Relaxed structures: Pnnm PtGe2(110) on R-3m LiCoO2(10-14)

2 cells of PtGe2(110) on 3 of LiCoO2(10-14), with [001] along [20-2-1]; the film is strained by −0.8% and −4.0% in the plane and +1.8% along its normal. The learned potential PET-MAD placed the film on the substrate, for up to three pairs of terminations. DFT then relaxed up to 6 Å on each side of the interface, with the rest of the substrate held and the rest of the film rigid, and the same atoms of each slab alone.

The interface (27 Co, 24 Ge, 27 Li, 54 O and 12 Pt atoms), relaxed in r2SCAN+rVV10:
144
Lattice="0 5.641 0 -8.4092 0 0 0 0 43.2" pbc="T T F"
Li -8.408 0.209 6.827
Li -5.605 0.209 6.827
Li -2.802 0.209 6.827
O -7.006 1.705 6.829
O -4.203 1.705 6.829
O -1.399 1.705 6.829
Co -8.408 2.945 6.932
Co -5.605 2.945 6.932
Co -2.802 2.945 6.932
O -7.006 4.269 6.946
O -4.203 4.269 6.946
O -1.4 4.269 6.946
Li -7.01 1.497 8.835
Li -4.207 1.497 8.835
Li -1.404 1.497 8.835
O -5.606 3.083 8.758
O -2.803 3.083 8.758
O 0 3.083 8.758
Co -7.008 4.366 8.866
Co -4.205 4.366 8.866
Co -1.401 4.366 8.866
O -5.606 0.011 8.961
O -2.803 0.011 8.961
O 0.001 0.011 8.961
O -7.008 4.445 10.792
O -4.205 4.445 10.792
O -1.401 4.445 10.792
Co -5.606 0.104 10.869
Co -2.803 0.104 10.869
Co 0 0.104 10.869
O -7.008 1.405 10.946
O -4.205 1.405 10.946
O -1.401 1.405 10.946
Li -5.606 2.925 10.869
Li -2.803 2.925 10.869
Li 0 2.925 10.869
O -5.606 0.197 12.78
O -2.803 0.197 12.78
O 0 0.197 12.78
Co -7.008 1.497 12.857
Co -4.205 1.497 12.857
Co -1.401 1.497 12.857
O -5.606 2.798 12.934
O -2.803 2.798 12.934
O 0 2.798 12.934
Li -7.008 4.318 12.857
Li -4.205 4.318 12.857
Li -1.401 4.318 12.857
Li -5.606 0.07 14.845
Li -2.803 0.07 14.845
Li 0 0.07 14.845
O -7.008 1.59 14.768
O -4.205 1.59 14.768
O -1.401 1.59 14.768
Co -5.606 2.89 14.845
Co -2.803 2.89 14.845
Co 0 2.89 14.845
O -7.008 4.191 14.922
O -4.205 4.191 14.922
O -1.401 4.191 14.922
Li -7.008 1.462 16.834
Li -4.205 1.462 16.834
Li -1.401 1.462 16.834
O -5.606 2.983 16.757
O -2.803 2.983 16.757
O 0 2.983 16.757
Co -7.008 4.283 16.834
Co -4.205 4.283 16.834
Co -1.401 4.283 16.834
O -5.606 5.584 16.91
O -2.803 5.584 16.91
O 0 5.584 16.91
O -7.006 4.373 18.745
O -4.208 4.38 18.741
O -1.397 4.381 18.738
Co -8.408 0.034 18.822
Co -5.605 0.033 18.827
Co -2.804 0.038 18.817
Li -5.598 2.85 18.811
Li -2.809 2.845 18.82
Li -0.002 2.85 18.811
O -7.003 1.335 18.933
O -4.213 1.331 18.892
O -1.395 1.329 18.884
O -8.406 0.123 20.727
O -5.605 0.121 20.741
O -2.801 0.143 20.716
Co -7.004 1.412 20.838
Co -4.202 1.433 20.818
Co -1.403 1.439 20.805
O -2.804 2.713 20.836
Li -6.998 4.241 20.809
Li -4.178 4.214 20.829
Li -1.445 4.193 20.795
O -8.386 2.707 20.912
O -5.622 2.711 20.958
Li -0.218 5.556 22.64
O -4.198 1.51 22.711
O -1.403 1.511 22.698
Li -2.799 5.532 22.723
O -6.984 1.489 22.815
Co -0.044 2.824 22.832
O -4.194 4.1 22.827
O -1.408 4.071 22.801
Li -5.44 5.578 22.776
Co -5.548 2.823 22.866
Co -2.804 2.817 22.868
O -6.992 4.136 22.936
Ge -7.439 1.342 24.789
Ge -7.367 4.234 24.811
Ge -3.203 2.753 25.172
Ge -3.253 5.564 25.682
Pt -5.641 2.737 25.971
Pt -5.592 5.564 26.343
Pt -1.304 1.344 26.354
Pt -1.289 4.154 26.366
Ge -7.838 2.741 27.281
Ge -7.886 5.57 27.373
Ge -4.897 1.413 28.213
Ge -4.896 4.072 28.211
Ge -2.462 1.339 28.557
Ge -2.46 4.152 28.556
Ge -7.79 2.741 29.72
Ge -7.808 5.564 29.772
Pt -5.904 1.333 30.563
Pt -1.701 2.743 30.563
Pt -5.904 4.154 30.563
Pt -1.701 5.563 30.563
Ge -4.013 2.742 31.402
Ge -4.013 5.562 31.402
Ge -0.974 1.33 32.582
Ge -0.974 4.151 32.582
Ge -6.945 1.329 32.867
Ge -6.945 4.15 32.867
Ge -3.914 2.738 33.862
Ge -3.914 5.559 33.862
Pt -2.078 1.329 34.842
Pt -6.216 2.741 34.831
Pt -2.078 4.15 34.842
Pt -6.216 5.562 34.831
Ge -0.132 2.74 35.647
Ge -0.132 5.56 35.647
Ge -4.457 1.33 36.342
Ge -4.457 4.15 36.342

The strained slab of Pnnm PtGe2(110) alone (24 Ge and 12 Pt atoms), relaxed in r2SCAN+rVV10:
36
Lattice="0 5.641 0 -8.4092 0 0 0 0 25.6" pbc="T T F"
Ge -7.366 1.337 7.12
Ge -7.366 4.157 7.12
Ge -3.255 2.747 7.737
Ge -3.255 5.568 7.737
Pt -1.301 1.337 8.515
Pt -5.581 2.747 8.524
Pt -1.302 4.157 8.514
Pt -5.581 5.568 8.524
Ge -7.879 2.748 9.513
Ge -7.879 5.567 9.513
Ge -4.853 1.337 10.499
Ge -4.854 4.158 10.499
Ge -2.423 1.337 10.786
Ge -2.423 4.158 10.786
Ge -7.787 2.748 11.964
Ge -7.787 5.568 11.964
Pt -5.889 1.338 12.802
Pt -1.685 2.748 12.803
Pt -5.889 4.158 12.802
Pt -1.685 5.568 12.803
Ge -3.998 2.747 13.642
Ge -3.998 5.567 13.642
Ge -0.959 1.335 14.822
Ge -0.959 4.155 14.822
Ge -6.929 1.334 15.106
Ge -6.929 4.155 15.106
Ge -3.898 2.743 16.102
Ge -3.898 5.564 16.102
Pt -2.062 1.334 17.081
Pt -6.201 2.746 17.07
Pt -2.062 4.154 17.081
Pt -6.201 5.567 17.07
Ge -0.117 2.744 17.887
Ge -0.117 5.565 17.887
Ge -4.442 1.335 18.581
Ge -4.442 4.155 18.581
